Relaxed structures: amorphous Zr55N23W22

A learned potential made each cell by melting and quenching, and DFT then relaxed it at 0 K.

A cell of the glass, with its volume free (N22W21Zr53), relaxed in r2SCAN:
96
Lattice="11.8569 0 0 0 11.8569 0 0 0 11.8569" pbc="T T T"
Zr 3.927 0.119 0.014
W 9.036 9.351 0.012
Zr 10.096 6.051 0.08
Zr 11.486 2.893 0.245
Zr 5.013 7.472 0.334
Zr 8.303 1.658 0.439
N 3.952 2.194 0.744
W 6.835 5.24 0.735
N 1.692 3.853 0.873
Zr 11.636 8.544 1.161
Zr 3.791 4.368 1.583
W 7.926 7.687 1.592
Zr 10.884 11.813 1.708
N 10.074 2.032 1.913
W 7.862 10.589 2.032
Zr 2.142 1.885 2.14
Zr 5.14 9.826 2.1
Zr 5.329 1.2 2.271
Zr 9.323 4.049 2.254
W 2.821 7.45 2.263
Zr 0.638 4.968 2.443
Zr 2.065 10.461 2.53
W 6.594 3.55 2.705
N 11.837 10.026 2.921
Zr 5.42 6.345 3.146
Zr 8.772 1.191 3.545
Zr 9.805 9.54 3.508
Zr 11.485 2.417 3.795
Zr 9.861 6.603 3.781
N 10.721 4.565 3.874
N 7.98 3.244 4.109
W 6.403 11.27 4.211
W 4.585 3.395 4.283
W 2.706 5.869 4.251
Zr 7.147 8.509 4.448
N 1.463 1.394 4.507
Zr 0.739 8.29 4.506
Zr 3.968 8.858 4.743
Zr 3.449 0.351 4.78
N 2.179 10.238 4.784
Zr 0.187 11.35 4.758
W 2.182 3.315 4.914
Zr 7.278 5.233 5.155
N 5.826 6.948 5.24
W 0.261 5.177 5.305
N 11.191 6.984 5.519
Zr 6.765 1.944 5.618
Zr 9.458 3.641 5.61
N 10.629 9.939 5.613
Zr 8.689 11.126 5.882
W 4.722 5.253 6.068
Zr 9.678 8.182 6.479
Zr 1.22 1.413 6.866
Zr 3.097 7.196 6.883
W 10.014 1.364 6.976
Zr 5.587 10.775 6.995
N 4.431 8.959 7.055
Zr 2.33 10.005 7.085
Zr 6.494 7.417 7.325
Zr 4.175 2.282 7.394
W 11.416 3.699 7.376
W 0.145 6.63 7.463
N 6.207 2.004 7.68
Zr 11.112 10.793 7.732
Zr 2.263 4.434 7.837
N 4.486 4.34 7.989
Zr 6.635 4.102 8.236
Zr 9.304 5.523 8.218
N 8.548 7.585 8.391
N 2.294 2.187 8.654
Zr 8.065 9.638 8.806
Zr 7.452 0.911 8.87
N 6.275 10.854 9.073
Zr 2.689 0.052 9.289
W 9.875 2.593 9.296
Zr 1.905 7.434 9.359
Zr 4.703 9.219 9.377
N 2.501 9.619 9.395
W 0.339 1.572 9.575
W 11.855 4.906 9.601
Zr 10.591 8.02 9.6
N 2.127 5.102 9.919
Zr 4.432 5.496 9.882
W 0.609 10.112 10.161
Zr 7.459 6.926 10.297
N 6.502 4.75 10.415
Zr 10.078 11.67 10.511
Zr 2.57 2.998 10.832
W 8.501 4.135 10.775
N 0.701 8.102 11.078
Zr 6.642 10.778 11.335
Zr 5.675 2.885 11.373
W 1.098 0.158 11.746
N 4.765 9.727 11.665
Zr 1.594 6.045 11.821
Zr 2.649 9.161 11.764

A cell of the glass, with its volume free (N24W23Zr57), relaxed in r2SCAN:
104
Lattice="12.2025 0 0 0 12.2025 0 0 0 12.2025" pbc="T T T"
W 7.026 0.119 0.303
Zr 4.052 0.72 0.388
W 10.351 6.636 0.447
Zr 9.956 0.544 0.501
Zr 1.853 3.935 0.617
W 6.113 2.767 0.721
N 4.001 3.166 0.718
N 11.304 8.472 0.704
Zr 8.719 4.205 0.968
N 6.649 4.83 1.02
Zr 4.545 5.292 1.081
Zr 7.278 7.105 1.082
N 2.574 6.161 1.204
Zr 5.488 9.985 1.21
Zr 12.126 10.521 1.226
Zr 0.8 7.427 1.61
W 9.645 8.937 1.784
N 1.852 9.663 1.805
W 11.616 4.84 2.089
W 7.87 1.564 2.296
Zr 0.512 1.666 2.258
Zr 2.772 11.731 2.689
W 5.567 0.541 2.879
Zr 3.668 2.762 2.861
Zr 7.736 10.787 2.862
N 4.456 5.061 3.242
Zr 9.398 6.395 3.25
Zr 6.598 4.552 3.313
Zr 2.294 5.5 3.323
Zr 9.975 2.98 3.424
Zr 10.291 12.08 3.381
Zr 4.811 7.456 3.532
N 2.08 1.348 3.85
Zr 1.801 9.231 3.887
N 10.841 4.827 4.058
W 7.499 8.224 4.127
N 11.494 1.523 4.171
Zr 10.737 9.181 4.196
N 3.785 9.089 4.66
Zr 12.133 6.375 4.921
Zr 5.514 10.325 4.942
Zr 0.898 2.961 5.02
Zr 0.643 12.06 5.068
Zr 7.174 0.886 5.207
Zr 3.895 1.015 5.2
W 4.203 5.013 5.352
W 6.6 6.44 5.681
Zr 9.527 4.75 5.832
Zr 8.829 10.567 5.968
Zr 10.26 1.475 6.076
Zr 3.268 7.603 6.141
W 9.312 7.695 6.062
Zr 6.337 3.669 6.324
N 5.521 1.679 6.569
Zr 2.874 10.708 6.594
N 6.901 11.02 6.623
Zr 0.212 9.054 6.698
W 1.953 5.126 6.841
N 0.998 6.984 6.768
N 0.735 11.215 7.169
N 1.536 3.227 7.253
Zr 3.765 2.728 7.665
Zr 11.498 3.544 7.686
Zr 6.661 8.891 7.675
W 10.977 11.57 7.76
Zr 5.523 12.08 7.795
Zr 1.289 1.123 7.891
N 9.339 0.738 7.964
Zr 11.235 6.518 8.026
N 9.689 4.658 8.06
Zr 7.986 6.04 8.051
Zr 4.651 5.855 8.329
Zr 8.299 2.635 8.423
W 9.892 9.196 8.392
W 1.704 7.316 8.656
Zr 3.782 9.206 9.014
Zr 1.154 10.513 9.24
N 6.486 6.749 9.434
Zr 8.321 11.663 9.426
N 2.53 1.957 9.548
Zr 1.363 3.902 9.566
Zr 10.81 1.458 9.721
W 3.608 0.183 9.811
Zr 9.781 4.811 10.228
N 1.943 8.638 10.237
W 6.045 1.352 10.367
Zr 8.252 7.847 10.414
N 9.528 9.617 10.399
W 10.945 11.024 10.625
Zr 3.979 3.155 10.717
W 5.667 10.699 10.651
Zr 11.873 8.393 10.805
Zr 6.805 4.895 10.853
Zr 5.282 7.684 10.909
W 8.349 2.317 11.228
W 12.183 5.577 11.25
Zr 1.165 0.919 11.306
Zr 2.49 6.708 11.315
N 0.594 10.789 11.403
N 8.63 6.035 11.713
N 6.729 8.918 11.809
Zr 2.581 10.042 11.919
W 8.362 10.08 12.145
W 11.382 3.196 12.192

A cell of the glass, with its volume free (N22W21Zr53), relaxed in r2SCAN:
96
Lattice="11.8533 0 0 0 11.8533 0 0 0 11.8533" pbc="T T T"
N 0.329 6.7 0.02
N 8.307 5.304 0.067
W 0.871 10.201 0.133
Zr 1.994 1.204 0.419
Zr 1.721 4.984 0.495
W 4.415 6.363 0.486
W 5.863 1.881 0.614
W 11.415 2.988 0.63
N 2.743 10.898 0.61
W 3.409 8.919 0.833
Zr 8.718 1.821 0.853
Zr 10.501 5.78 1.109
W 11.147 0.205 1.205
W 8.17 7.089 1.178
N 7.9 9.123 1.265
Zr 10.084 9.398 1.902
Zr 4.379 11.623 1.894
Zr 1.039 7.745 1.978
Zr 7.599 11.041 2.023
Zr 3.795 3 2.059
Zr 6.955 4.482 2.112
Zr 6.015 8.337 2.093
N 10.548 1.954 2.278
N 2.557 1.194 2.574
N 8.81 5.78 2.7
Zr 1.504 10.955 2.831
Zr 3.968 5.973 3.025
W 0.977 4.925 3.063
Zr 9.698 3.768 3.307
W 3.609 8.965 3.345
Zr 6.712 1.562 3.403
Zr 0.617 2.08 3.481
Zr 9.783 0.503 3.815
Zr 10.222 7.009 3.949
N 1.687 9.012 3.945
N 3.622 10.911 3.875
Zr 7.374 6.607 4.273
N 7.8 11.501 4.288
W 5.177 3.547 4.354
Zr 3.319 1.044 4.66
Zr 5.743 10.777 4.745
Zr 2.141 7.027 5.083
W 5.098 8.145 5.146
Zr 0.043 9.181 5.208
W 7.57 3.322 5.282
Zr 2.543 3.934 5.267
Zr 8.791 9.62 5.253
Zr 11.473 4.876 5.44
N 1.629 1.766 5.772
N 8.719 7.458 5.837
Zr 2.916 10.11 5.932
Zr 5.131 5.582 6.098
W 9.907 2.569 6.196
Zr 11.667 0.098 6.281
N 4.324 0.114 6.362
Zr 7.936 0.583 6.421
N 2.997 5.668 6.65
Zr 8.45 5.358 6.699
N 1.686 8.323 6.748
Zr 5.271 2.144 6.911
N 7.457 10.298 6.94
N 10.774 9.743 6.993
W 0.562 2.883 7.083
Zr 7.147 8.091 7.379
Zr 10.281 7.606 7.588
Zr 2.614 0.74 7.798
Zr 3.675 7.772 7.813
Zr 1.162 6.039 7.866
Zr 5.399 10.65 7.889
W 3.387 4.158 7.98
W 10.488 4.335 8.194
N 3.187 10.256 8.207
Zr 0.947 9.563 8.318
Zr 9.311 10.438 8.369
Zr 7.659 3.101 8.646
W 5.901 5.287 8.752
Zr 9.974 1.649 9.119
N 8.847 8.434 9.073
N 0.125 7.576 9.166
Zr 1.177 3.234 9.783
Zr 8.42 6.412 9.926
Zr 0.334 0.174 10.011
N 2.381 1.134 10.085
Zr 4.218 2.351 10.121
W 3.646 5.474 10.091
N 5.847 10.29 10.063
W 11.4 5.655 10.207
Zr 3.541 10.897 10.339
Zr 6.773 0.39 10.373
Zr 5.301 8.057 10.393
Zr 1.888 7.686 10.664
Zr 10.778 8.394 10.839
Zr 7.806 9.361 10.936
W 9.542 3.938 10.991
Zr 6.358 4.438 11.227
W 9.669 11.266 11.161

A cell of the glass, with its volume free (N24W23Zr57), relaxed in r2SCAN:
104
Lattice="12.1981 0 0 0 12.1981 0 0 0 12.1981" pbc="T T T"
N 11.552 3.048 0.085
Zr 10.225 9.292 0.105
Zr 0.873 4.635 0.27
W 2.869 11.726 0.46
Zr 4.961 9.686 0.598
Zr 0.816 1.45 0.927
Zr 2.519 7.549 0.853
W 3.993 1.833 1.056
Zr 7.874 1.774 1.243
Zr 4.166 4.905 1.228
Zr 7.451 5.082 1.254
W 7.628 8.181 1.326
W 7.731 10.935 1.35
Zr 10.065 6.496 1.661
W 10.174 12.026 1.689
N 2.047 5.531 1.91
Zr 0.392 10.065 2.079
Zr 10.897 2.945 2.201
N 11.216 8.352 2.157
W 5.374 7.399 2.441
W 5.333 12.036 2.37
Zr 2.134 3.597 2.996
Zr 0.336 6.62 2.979
Zr 5.603 2.549 3.122
N 0.541 1.894 3.2
Zr 3.402 9.879 3.208
Zr 2.42 0.559 3.309
W 3.17 6.669 3.303
Zr 9.776 9.396 3.331
W 8.428 0.254 3.61
W 7.891 6.816 3.594
Zr 6.623 9.742 3.605
N 1.36 10.826 3.912
Zr 8.363 3.534 4.053
Zr 11.567 12.062 4.231
Zr 5.609 5.214 4.67
Zr 1.332 8.725 5.017
N 7.91 5.517 5.142
Zr 10.391 5.661 5.141
Zr 0.134 2.895 5.153
N 6.235 3.194 5.178
N 12.153 6.989 5.2
N 10.791 10.117 5.185
N 2.155 3.473 5.323
Zr 2.129 5.576 5.324
Zr 4.532 8.071 5.404
N 3.343 9.892 5.493
Zr 3.875 2.305 5.6
Zr 4.918 11.343 5.595
N 10.067 3.619 5.755
W 2.017 11.496 5.863
Zr 6.958 1.349 6.026
Zr 8.723 10.813 6.139
Zr 9.778 1.529 6.219
Zr 7.51 7.322 6.449
Zr 10.618 8.359 6.367
N 2.605 7.493 6.489
Zr 8.015 4.208 6.878
W 11.786 10.869 6.93
N 5.138 0.875 7.113
N 8.693 8.867 7.103
W 0.408 1.052 7.204
Zr 0.805 6.679 7.441
N 8.34 0.374 7.599
Zr 4.095 6.181 7.632
Zr 2.701 9.396 7.632
Zr 2.063 3.514 7.813
W 3.33 0.487 7.929
Zr 10.95 3.734 7.92
Zr 5.295 2.77 8.396
Zr 6.452 11.844 8.656
N 1.729 1.538 8.82
N 2.268 5.627 8.841
Zr 9.992 6.378 8.827
N 9.022 4.319 8.933
Zr 10.163 12.155 8.895
Zr 5.579 8.585 9.04
Zr 8.984 9.263 9.139
Zr 8.288 2.223 9.268
Zr 12.044 8.916 9.266
Zr 7.035 5.4 9.472
Zr 1.069 11.715 9.485
N 4.99 6.578 9.58
N 1.927 9.617 9.707
W 0.46 5.28 9.779
Zr 2.733 7.527 10.102
W 3.668 10.758 10.067
Zr 0.198 2.424 10.187
Zr 3.767 4.706 10.255
N 5.583 10.479 10.348
N 10.269 8.048 10.355
Zr 3.205 1.669 10.558
Zr 9.951 4.364 11.137
W 7.223 9.62 11.209
W 8.59 7.086 11.331
W 8.709 11.749 11.251
Zr 6.083 3.159 11.422
W 11.698 6.979 11.378
Zr 5.815 0.152 11.59
N 3.381 6.128 11.745
Zr 5.55 6.912 11.707
W 1.404 9.75 11.663
W 11.688 11.585 11.731
W 10.2 1.566 11.78

A cell of the glass, with its volume free (N22W21Zr53), relaxed in r2SCAN:
96
Lattice="11.8599 0 0 0 11.8599 0 0 0 11.8599" pbc="T T T"
N 10.268 8.644 0.006
W 2.918 7.656 0.126
N 5.721 4.914 0.412
Zr 10.175 10.86 0.417
N 0.579 10.695 0.594
Zr 5.089 0.562 0.789
W 9.265 3.536 0.762
Zr 5.45 8.798 0.758
Zr 2.422 2.4 1.09
Zr 0.105 8.547 1.331
W 7.858 1.593 1.453
Zr 1.356 5.561 1.545
Zr 7.345 5.854 1.498
Zr 2.766 10.192 1.537
N 3.259 4.334 1.707
Zr 5.337 3.436 1.995
N 4.923 10.607 2.081
Zr 7.223 10.993 2.227
Zr 4.345 6.322 2.292
N 6.046 7.625 2.472
Zr 0.675 0.01 2.565
Zr 11.476 3.113 2.596
W 10.319 6.128 2.643
N 0.177 7.029 3.045
N 1.703 2.009 3.083
Zr 8.051 8.302 3.066
N 1.162 9.703 3.113
N 8.425 6.156 3.348
Zr 3.741 0.728 3.451
Zr 8.453 3.863 3.502
Zr 2.078 7.777 3.675
Zr 9.639 0.669 3.788
Zr 2.866 3.961 3.882
W 6.47 1.649 3.959
N 4.643 2.699 4.047
Zr 4.984 9.14 3.961
Zr 11.062 9.193 4.09
Zr 0.085 5.462 4.772
Zr 2.09 10.51 5.014
W 7.137 11.366 5.027
Zr 0.85 2.133 5.175
Zr 5.859 4.25 5.155
N 8.228 1.454 5.273
Zr 8.991 6.397 5.434
N 8.062 4.462 5.526
N 3.017 8.577 5.472
Zr 3.989 6.564 5.719
N 5.779 7.888 5.787
Zr 9.773 3.088 6.024
W 4.776 11.679 6.018
N 3.783 4.448 6.121
W 11.59 11.688 6.091
Zr 7.603 9.078 6.249
Zr 3.753 2.25 6.286
N 11.841 3.853 6.448
W 6.806 1.94 6.745
W 9.245 0.1 6.807
Zr 10.654 9.211 7.004
Zr 4.418 9.314 7.063
Zr 1.892 4.721 7.235
Zr 1.584 8.029 7.195
W 6.183 6.898 7.55
Zr 7.766 4.543 7.69
Zr 11.022 5.733 7.701
W 6.643 11.25 7.897
Zr 1.999 11.569 8.11
Zr 11.59 2.323 8.231
Zr 4.886 4.392 8.245
W 8.571 7.394 8.456
N 2.816 9.249 8.599
N 6.564 2.877 8.659
W 8.376 1.638 8.8
Zr 5.055 1.301 9.007
W 8.791 10.261 9.04
W 11.01 11.517 9.094
N 0.256 4.222 9.244
N 3.044 5.156 9.227
W 3.69 7.182 9.15
W 6.486 8.924 9.255
Zr 2.385 2.981 9.537
Zr 9.668 4.307 9.811
Zr 10.76 8.51 9.81
Zr 1.134 6.072 10.12
Zr 4.237 10.114 10.065
Zr 1.443 9.575 10.403
Zr 6.65 6.227 10.483
W 3.037 0.579 10.716
W 9.769 1.51 10.896
Zr 6.839 3.227 10.945
Zr 7.26 11.637 10.899
W 0.591 0.456 11.117
Zr 0.034 3.368 11.398
N 8.303 4.947 11.428
Zr 3.805 4.969 11.372
Zr 8.149 8.777 11.63
Zr 9.979 6.404 11.846

A cell of the glass, with its volume free (N24W23Zr57), relaxed in r2SCAN:
104
Lattice="12.1746 0 0 0 12.1746 0 0 0 12.1746" pbc="T T T"
W 0.552 6.75 0.161
W 10.632 8.423 0.194
Zr 1.763 9.618 0.228
Zr 7.976 6.852 0.515
W 8.301 9.748 0.487
N 3.273 4.212 0.604
W 5.846 1.327 0.855
Zr 10.652 1.484 1.024
Zr 5.201 8.257 1.011
Zr 8.095 3.417 1.189
Zr 0.85 3.575 1.212
Zr 3.475 2.306 1.713
Zr 10.505 5.857 1.772
W 10.313 10.743 1.827
Zr 5.436 4.899 1.917
Zr 4.279 11.148 1.928
N 0.548 5.861 1.988
N 6.383 6.838 2.151
N 2.008 10.087 2.243
Zr 1.235 12.109 2.387
Zr 8.294 0.482 2.539
Zr 2.674 5.722 2.458
N 12.062 1.922 2.694
W 9.446 8.168 2.747
Zr 0.152 8.792 2.832
N 5.025 9.462 3.109
Zr 7.314 9.835 3.223
Zr 10.275 3.202 3.386
W 7.857 6.012 3.39
N 11.69 10.826 3.355
W 5.725 1.107 3.494
N 3.246 7.329 3.665
W 1.303 2.719 4.007
Zr 2.958 9.45 4.006
N 5.955 5.016 4.101
Zr 0.093 5.334 4.071
Zr 5.375 7.463 4.115
Zr 11.228 0.566 4.204
W 3.299 0.966 4.278
Zr 7.336 3.195 4.354
Zr 4.163 3.835 4.666
N 2.126 4.604 4.684
W 10.735 7.46 4.909
Zr 10.087 10.07 4.883
Zr 5.43 10.767 5.184
Zr 2.265 6.817 5.424
W 8.169 7.678 5.407
N 6.566 8.943 5.363
Zr 8.386 0.552 5.627
Zr 9.599 4.992 5.749
W 0.924 1.368 6.2
Zr 6.489 5.364 6.204
W 2.768 11.679 6.303
Zr 5.587 1.492 6.354
W 10.825 2.603 6.566
Zr 0.541 9.318 6.718
Zr 1.492 4.135 6.794
W 7.81 9.905 6.754
N 6.667 11.738 6.781
W 3.3 9.375 6.974
N 9.424 1.336 7.433
Zr 11.678 6.512 7.437
Zr 5.524 8.012 7.382
Zr 11.008 11.969 7.556
Zr 7.964 3.124 7.675
W 10.049 9.095 7.828
Zr 3.255 1.706 8.107
Zr 8.431 6.497 8.162
Zr 5.11 11.137 8.318
Zr 2.437 6.929 8.423
N 2.011 9.081 8.541
N 6.787 5.072 8.6
N 11.668 10.176 8.615
Zr 8.017 12.105 8.558
W 10.628 4.447 8.703
Zr 4.713 4.536 8.86
Zr 0.497 2.339 8.963
Zr 1.503 11.281 9.021
N 4.359 6.783 9.306
N 11.787 0.435 9.591
N 7.796 1.894 9.608
Zr 10.007 1.802 9.718
Zr 0.204 8.463 9.813
Zr 8.088 9.026 9.84
Zr 5.73 1.63 9.885
N 2.203 1.333 9.978
W 0.895 5.235 10.024
Zr 3.648 8.988 10.122
Zr 7.9 4.037 10.427
Zr 6.154 6.766 10.367
W 10.243 6.601 10.456
Zr 10.588 10.886 10.55
N 1.847 7.413 10.769
W 2.623 3.216 10.863
Zr 3.455 0.032 11.265
Zr 5.991 10.766 11.403
Zr 0.641 0.746 11.537
Zr 10.989 4.061 11.49
Zr 3.352 6.024 11.508
Zr 8.138 0.716 11.609
N 9.315 2.649 11.722
W 5.225 3.524 11.707
N 6.825 8.502 11.731
N 3.983 10.021 12.152
